Relaxed structures: Re(0001) on HfO2(−111) (baddeleyite structure)

The metal film is strained to fit the substrate, and the learned potential PET-MAD placed it. DFT then relaxed the substrate's upper half and the film's two nearest planes, with the rest of the film rigid.

The substrate's slab alone (24 Hf and 48 O atoms), relaxed in r2SCAN+rVV10:
72
Lattice="3.222 6.5133 0 -10.1822 6.5133 0 0 0 28.0438" pbc="T T F"
O -8.479 8.103 5.5
O -1.777 8.103 5.5
O -2.051 2.442 5.941
O -5.531 8.955 5.941
O -3.516 5.781 6.031
O -6.996 12.294 6.031
Hf -0.054 1.502 6.378
O 0.093 3.618 6.38
Hf -3.534 8.015 6.378
O -3.387 10.131 6.38
Hf -1.897 4.388 6.647
Hf -5.377 10.902 6.647
O -7.236 5.974 6.684
O -0.534 5.974 6.684
Hf -5.298 5.097 6.925
Hf 1.404 5.097 6.925
Hf -7.126 8.026 6.936
Hf -0.423 8.026 6.936
O -3.848 3.661 7.434
O -7.328 10.174 7.434
O -5.13 7.061 7.64
O 1.572 7.061 7.64
O -9.065 7.959 7.983
O -2.363 7.959 7.983
O -1.662 4.091 8.615
O -5.142 10.605 8.615
O -5.583 4.788 8.985
O 1.119 4.788 8.985
O -6.85 8.24 9.221
O -0.148 8.24 9.221
Hf -3.614 3.913 9.527
Hf -7.094 10.426 9.527
O -3.41 5.942 9.63
O -6.89 12.456 9.63
Hf -5.354 6.828 9.787
Hf 1.348 6.828 9.787
Hf -8.824 7.497 9.957
Hf -2.122 7.497 9.957
O -0.588 1.893 10.105
O -4.068 8.407 10.105
Hf -0.399 3.931 10.23
Hf -3.879 10.444 10.23
O -7.306 6.084 10.524
O -0.604 6.084 10.524
O -8.597 9.545 10.762
O -1.895 9.545 10.762
O -2.34 3.739 11.138
O -5.82 10.252 11.138
O -5.107 6.378 11.766
O 1.595 6.378 11.766
O -9.039 7.266 12.1
O -2.337 7.266 12.1
O -0.149 4.163 12.324
O -3.629 10.677 12.324
Hf 1.307 2.723 12.814
Hf -7.043 6.307 12.821
Hf -0.341 6.307 12.821
Hf -2.173 9.236 12.814
Hf -2.098 3.433 13.105
O -6.939 8.36 13.067
O -0.237 8.36 13.067
Hf -5.578 9.947 13.105
O -4.087 4.202 13.366
Hf -3.934 6.32 13.368
Hf 2.768 6.32 13.368
O -7.567 10.716 13.366
O -0.474 2.035 13.71
O -3.954 8.548 13.71
O -1.943 5.381 13.813
O -5.423 11.894 13.813
O -5.691 6.234 14.253
O 1.012 6.234 14.253

The strained film alone (52 Re atoms), relaxed in r2SCAN+rVV10:
52
Lattice="3.222 6.5133 0 -10.1822 6.5133 0 0 0 28.0438" pbc="T T F"
Re -0.396 0.833 16.5
Re -1.218 3.338 16.5
Re -4.064 3.84 16.5
Re 0.804 5.343 16.5
Re -2.041 5.844 16.5
Re -4.887 6.345 16.5
Re -7.732 6.846 16.5
Re -0.019 7.848 16.5
Re -2.864 8.349 16.5
Re -5.71 8.85 16.5
Re -8.555 9.351 16.5
Re -3.687 10.854 16.5
Re -6.533 11.355 16.5
Re 0.057 2.36 18.587
Re -2.788 2.861 18.587
Re 2.08 4.364 18.587
Re -0.766 4.865 18.587
Re -3.611 5.366 18.587
Re -6.457 5.867 18.587
Re -9.302 6.368 18.587
Re 1.257 6.869 18.587
Re -1.589 7.37 18.587
Re -4.434 7.871 18.587
Re -7.28 8.372 18.587
Re -2.412 9.875 18.587
Re -5.257 10.376 18.587
Re -0.402 0.793 20.844
Re -1.225 3.298 20.844
Re -4.07 3.799 20.844
Re 0.798 5.302 20.844
Re -2.047 5.803 20.844
Re -4.893 6.304 20.844
Re -7.738 6.805 20.844
Re -0.025 7.807 20.844
Re -2.87 8.308 20.844
Re -5.716 8.809 20.844
Re -8.561 9.31 20.844
Re -3.693 10.813 20.844
Re -6.539 11.314 20.844
Re -0.002 2.296 23.069
Re -2.847 2.797 23.069
Re 2.021 4.3 23.069
Re -0.825 4.801 23.069
Re -3.67 5.302 23.069
Re -6.516 5.803 23.069
Re -9.361 6.304 23.069
Re 1.198 6.805 23.069
Re -1.648 7.306 23.069
Re -4.493 7.807 23.069
Re -7.338 8.308 23.069
Re -2.471 9.811 23.069
Re -5.316 10.312 23.069
